Relaxed surfaces of Ca2Bi2O7 (Pnma)

Miller indices refer to the conventional cell with roughly a = 10.6 Å, b = 7.6 Å, c = 7.7 Å. A slab's termination, or an adsorbate's site, needn't be the most stable one. Unless it was free, the lattice is the bulk crystal's, which may come from another functional.

A (110) slab (16 Bi, 16 Ca and 56 O atoms), relaxed in r2SCAN:
88
Lattice="7.6324 0 0 0 13.1006 0 0 0 27.0456" pbc="T T F"
O 7.449 4.064 7.765
O 5.877 1.135 7.918
O 1.529 0.825 8.048
O 3.274 10.545 8.24
O 5.338 7.295 8.292
O 2.04 7.61 8.274
O 4.041 4.475 8.371
O 0.272 10.95 8.564
Bi 7.479 2.108 8.699
Ca 1.815 5.227 8.765
Bi 3.754 8.565 8.777
Bi 5.876 5.115 8.945
Ca 3.917 2.142 9.049
Ca 7.456 8.521 8.994
Ca 5.794 12.038 8.973
Bi 1.921 12.057 8.983
O 7.522 6.22 9.55
O 3.7 12.951 9.608
O 5.385 9.633 9.704
O 1.48 2.998 9.805
O 6.071 3.168 9.902
O 7.238 0.513 10.096
O 3.232 8.173 10.751
O 5.332 5.508 10.967
O 1.631 11.757 11.061
O 2.281 5.231 11.172
O 3.703 2.407 11.439
O 7.499 8.828 11.357
O 6.075 11.659 11.374
Bi 1.882 3.175 11.929
Bi 3.774 6.477 11.916
Bi 5.649 9.66 11.878
Bi 0.018 12.912 11.949
Ca 0.003 6.433 11.989
Ca 3.856 12.939 12.002
Ca 1.889 9.604 12.13
Ca 5.644 3.293 12.174
O 1.522 1.146 12.48
O 0.14 4.053 12.592
O 5.323 7.69 12.623
O 3.899 10.528 12.566
O 6.133 0.885 12.938
O 2.277 7.317 13.064
O 4.524 5.199 13.41
O 0.708 11.949 13.635
O 6.093 9.83 13.981
O 2.317 3.162 14.107
O 1.507 9.457 14.423
O 0.083 6.619 14.48
O 3.957 13.095 14.454
O 5.338 2.901 14.565
Ca 1.827 0.754 14.872
Ca 5.705 7.544 14.915
Ca 0.04 4.209 15.043
Bi 5.698 0.872 15.116
Bi 3.834 4.236 15.097
Ca 3.82 10.714 15.057
Bi 7.59 10.671 15.13
Bi 1.832 7.488 15.168
O 7.52 1.64 15.607
O 2.258 5.489 15.672
O 3.683 8.319 15.688
O 6.097 11.916 15.874
O 5.447 5.39 15.984
O 1.516 11.64 16.079
O 7.048 8.975 16.294
O 3.422 3.534 16.95
O 2.255 0.879 17.143
O 5.296 1.049 17.241
O 1.569 7.514 17.342
O 7.517 4.197 17.438
O 3.706 10.927 17.496
Ca 0.1 1.905 17.997
Ca 1.978 5.11 18.072
Bi 5.737 5.091 18.063
Ca 3.64 8.626 18.051
Bi 2.06 12.033 18.101
Bi 3.663 1.939 18.347
Bi 7.57 8.583 18.269
Ca 5.632 11.921 18.281
O 4.088 6.198 18.482
O 0.225 12.673 18.674
O 7.09 6.603 18.806
O 5.856 9.537 18.771
O 1.522 9.852 18.754
O 5.345 3.222 18.997
O 2.06 2.912 19.127
O 3.633 13.083 19.28

A (101) slab (16 Bi, 16 Ca and 56 O atoms), relaxed in r2SCAN with the first 28 atoms held:
88
Lattice="7.6424 0 0 0 13.0948 0 0 0 27.4238" pbc="T T F"
O 1.911 3.057 11.884
O 5.732 3.115 12.118
O 5.732 9.623 12.064
O 0.345 0.278 12.181
O 3.476 0.278 12.181
O 3.95 7.032 12.18
O 7.514 7.032 12.18
O 1.911 9.826 12.194
O 5.732 13.072 13.443
O 4.167 4.691 13.712
O 7.297 4.691 13.712
O 1.911 5.983 13.831
O 0.128 11.172 13.907
O 3.693 11.172 13.907
Ca 1.911 3.543 14.133
Bi 0 0.126 14.221
Bi 3.821 0.126 14.221
Bi 5.732 3.338 14.176
Bi 0 6.673 14.221
Bi 3.821 6.673 14.221
Ca 5.732 9.803 14.31
Bi 1.911 10.008 14.267
O 3.95 2.174 14.536
O 7.514 2.174 14.536
O 5.732 7.363 14.612
O 0.345 8.655 14.731
O 3.476 8.655 14.731
O 1.911 0.274 15
O 7.268 0.339 7.169
O 1.752 3.604 7.316
O 3.517 6.635 7.483
O 2.125 1.04 7.759
Bi 0.311 2.093 7.838
O 6.34 3.312 7.789
O 0.287 6.32 7.758
Bi 3.844 2.347 7.934
Bi 7.44 8.656 7.896
Bi 3.814 8.923 7.857
O 7.035 10.797 7.953
Ca 1.532 11.893 8.011
Ca 5.702 5.434 8.128
O 1.756 9.271 8.05
O 3.733 11.048 8.071
Bi 2.077 5.446 8.284
Bi 5.531 12.233 8.276
O 3.816 4.283 8.849
O 3.797 1.73 9.94
O 0.252 2.033 9.902
O 4.047 8.624 9.921
O 7.372 8.59 9.966
O 1.799 12.313 10.192
O 1.799 5.62 10.284
O 5.764 5.894 10.315
O 5.732 12.04 10.329
Bi 1.935 1.137 11.015
Ca 1.885 7.794 11.144
Bi 5.725 7.789 11.16
Ca 5.713 1.01 11.333
Ca 3.862 4.452 11.281
Ca 7.596 4.474 11.379
Ca 3.798 11.031 11.358
Ca 7.624 11.055 11.41
O 5.715 3.569 16.197
O 3.765 6.295 16.21
O 4.222 12.975 16.216
O 7.21 13.014 16.206
O 0.114 6.272 16.27
O 1.921 10.346 16.273
O 1.678 3.886 16.4
O 5.739 10.126 16.5
Ca 7.553 2.179 17.164
Ca 3.725 9.193 17.245
Bi 2.066 5.683 17.35
Ca 0.124 9.143 17.259
Ca 3.809 2.368 17.379
Ca 5.601 5.492 17.383
Ca 1.932 12.355 17.428
Bi 5.72 12.044 17.554
O 1.88 1.425 17.85
O 1.987 7.645 17.913
O 5.687 0.968 18.162
O 3.584 4.698 18.32
O 3.959 11.262 18.325
O 7.498 11.285 18.308
O 6.204 7.648 18.427
O 7.131 4.181 18.832
O 0.111 5.297 18.972
O 6.373 6.694 19.281

A (210) slab (24 Bi, 24 Ca and 84 O atoms), relaxed in r2SCAN with the first 52 atoms held:
132
Lattice="7.6324 0 0 0 18.6237 0 0 0 28.7247" pbc="T T F"
O 6.183 0.855 11.716
O 5.266 10.167 11.716
O 1.569 0.371 11.849
O 2.247 9.683 11.849
O 5.385 5.045 11.876
O 6.063 14.357 11.876
O 7.599 3.56 12.482
O 3.85 12.872 12.482
Ca 0 6.079 12.757
Bi 3.816 6.079 12.757
Bi 0 15.391 12.757
Ca 3.816 15.391 12.757
O 0.034 8.599 13.032
O 3.783 17.911 13.032
O 2.247 7.113 13.638
O 1.569 16.425 13.638
O 5.385 2.476 13.665
O 6.063 11.788 13.665
O 2.367 1.992 13.798
O 1.45 11.303 13.798
Bi 1.835 9.181 13.868
Bi 1.981 18.492 13.868
O 5.266 6.82 14.046
Ca 5.737 9.263 13.987
O 6.183 16.132 14.046
Ca 5.712 18.575 13.987
O 3.097 4.702 14.122
O 0.719 14.014 14.122
O 0.191 0.475 14.738
O 3.626 9.786 14.738
Ca 0 2.943 14.94
Bi 3.816 2.943 14.94
Bi 0 12.255 14.94
Ca 3.816 12.255 14.94
O 7.442 5.412 15.142
O 4.007 14.724 15.142
O 4.536 1.185 15.758
O 1.45 8.378 15.835
O 6.913 10.497 15.758
O 2.367 17.69 15.835
Ca 1.92 5.935 15.894
Ca 1.896 15.247 15.894
Bi 5.651 6.018 16.013
Bi 5.797 15.33 16.013
O 5.266 3.895 16.083
O 6.183 13.207 16.083
O 2.247 3.41 16.216
O 6.063 8.085 16.243
O 1.569 12.722 16.216
O 5.385 17.397 16.243
O 3.85 6.599 16.848
O 7.599 15.911 16.848
O 5.491 2.962 7.199
O 5.958 12.274 7.199
Bi 7.344 3.039 8.069
Bi 4.104 12.351 8.069
O 1.202 4.619 8.547
O 2.615 13.931 8.547
Ca 3.965 3.498 8.634
Ca 7.484 12.81 8.634
O 3.741 5.695 8.952
O 0.075 15.007 8.952
O 2.198 8.284 9.431
O 5.511 8.704 9.357
O 1.618 17.596 9.431
O 5.938 18.015 9.357
Bi 1.898 6.215 9.642
Bi 1.918 15.527 9.642
O 0.59 1.804 9.708
O 6.174 3.84 9.67
O 3.227 11.116 9.708
O 5.275 13.152 9.67
Ca 5.673 6.351 9.781
Ca 5.776 15.663 9.781
Bi 3.843 9.252 10.394
Bi 7.606 18.564 10.394
O 0.111 6.839 10.537
O 3.706 16.151 10.537
O 3.981 2.393 10.749
Ca 7.517 9.208 10.747
O 7.467 11.705 10.749
Ca 3.931 18.519 10.747
O 2.279 5.259 11.5
O 4.434 7.517 11.462
O 1.538 14.57 11.5
O 7.015 16.828 11.462
Ca 1.849 2.767 11.579
Bi 5.833 2.963 11.598
Ca 1.967 12.078 11.579
Bi 5.615 12.275 11.598
Ca 3.796 9.157 17.046
Ca 0.02 18.469 17.046
Bi 7.605 9.144 17.131
Bi 3.843 18.455 17.131
O 0.05 2.258 17.304
O 3.766 11.569 17.304
O 1.41 5.098 18.099
O 6.089 5.392 18.085
O 2.406 14.409 18.099
O 5.36 14.704 18.085
O 2.281 0.754 18.222
Bi 1.801 2.937 18.191
Ca 5.718 2.988 18.208
O 1.535 10.066 18.222
Bi 2.016 12.249 18.191
Ca 5.731 12.299 18.208
O 5.472 0.604 18.354
O 5.977 9.916 18.354
O 7.623 7.834 18.782
O 3.825 17.146 18.782
O 3.616 3.501 18.901
O 0.2 12.813 18.901
Ca 3.665 5.846 19.145
Ca 0.151 15.158 19.145
Bi 0 5.768 19.501
O 3.861 8.386 19.546
Bi 3.817 15.08 19.501
O 7.588 17.698 19.546
O 7.242 3.648 20.028
Bi 5.843 8.605 20.02
O 4.207 12.959 20.028
Bi 5.606 17.917 20.02
O 0.823 2.946 20.161
O 2.993 12.258 20.161
Ca 1.632 8.775 20.289
Ca 2.184 18.086 20.289
O 1.644 6.505 20.474
O 5.884 6.569 20.511
O 2.172 15.817 20.474
O 5.564 15.881 20.511
O 4.255 0.088 21.205
O 7.194 9.399 21.205

A (001) slab (16 Bi, 16 Ca and 56 O atoms), relaxed in r2SCAN with the first 38 atoms held:
88
Lattice="7.6424 0 0 0 10.6405 0 0 0 29.5545" pbc="T T F"
Ca 1.911 2.829 11.772
Ca 1.911 8.149 11.797
Bi 5.732 2.637 11.858
O 4.167 9.327 12.124
O 7.297 9.327 12.124
O 3.95 1.481 12.243
O 7.514 1.481 12.243
O 1.911 10.307 12.973
O 5.732 6.896 13.502
Bi 0 0 13.693
Bi 3.821 0 13.693
O 5.732 3.655 13.659
Ca 0 5.32 13.693
Ca 3.821 5.32 13.693
O 1.911 6.986 13.726
O 1.911 3.744 13.883
O 5.732 0.333 14.412
O 0.128 9.159 15.142
O 3.693 9.159 15.142
O 0.345 1.314 15.262
O 3.476 1.314 15.262
Bi 1.911 8.004 15.528
Ca 5.732 2.492 15.589
Ca 5.732 7.812 15.613
Bi 1.911 2.684 15.674
O 0.345 6.634 15.94
O 3.476 6.634 15.94
O 0.128 3.839 16.059
O 3.693 3.839 16.059
O 5.732 5.654 16.79
O 1.911 9.064 17.318
Ca 0 0 17.509
Ca 3.821 0 17.509
O 1.911 1.665 17.475
Bi 0 5.32 17.509
Bi 3.821 5.32 17.509
O 5.732 8.975 17.543
O 5.732 1.576 17.7
O 0.162 9.185 7.499
O 3.659 9.185 7.499
O 0.178 1.278 7.694
O 3.643 1.278 7.694
Ca 5.732 7.855 7.959
Ca 5.732 2.643 8.08
Bi 1.911 8.294 8.072
Bi 1.911 2.272 8.193
O 0.395 6.773 8.337
O 3.426 6.773 8.337
O 0.33 3.747 8.394
O 3.492 3.747 8.394
O 5.732 5.361 8.963
Bi 0.045 5.303 9.774
Bi 3.776 5.303 9.774
O 5.732 8.944 9.875
O 1.911 9.226 9.864
Ca 3.853 10.629 9.881
Ca 7.611 10.629 9.881
O 1.911 1.451 10.026
O 5.732 1.598 10.048
O 1.911 5.069 10.671
O 4.006 6.77 11.27
O 7.457 6.77 11.27
O 4.165 3.987 11.378
O 7.298 3.987 11.378
Bi 5.732 7.941 11.697
O 1.911 5.009 18.213
O 4.184 3.953 19.027
O 7.28 3.953 19.027
O 3.977 6.787 18.979
O 7.487 6.787 18.979
Ca 1.911 2.918 19.382
Bi 5.732 8.072 19.379
Bi 5.732 2.564 19.542
Ca 1.911 7.995 19.457
O 4.111 9.388 19.76
O 7.352 9.388 19.76
O 3.861 1.5 20.028
O 7.603 1.5 20.028
Ca 4.069 5.345 20.961
Ca 7.395 5.345 20.961
O 5.732 6.966 21.096
O 1.911 4.578 21.201
O 1.911 6.043 21.235
O 5.732 3.672 21.263
O 1.911 9.473 21.254
Bi 0.037 10.568 21.458
Bi 3.784 10.568 21.458
O 5.732 10.38 22.187
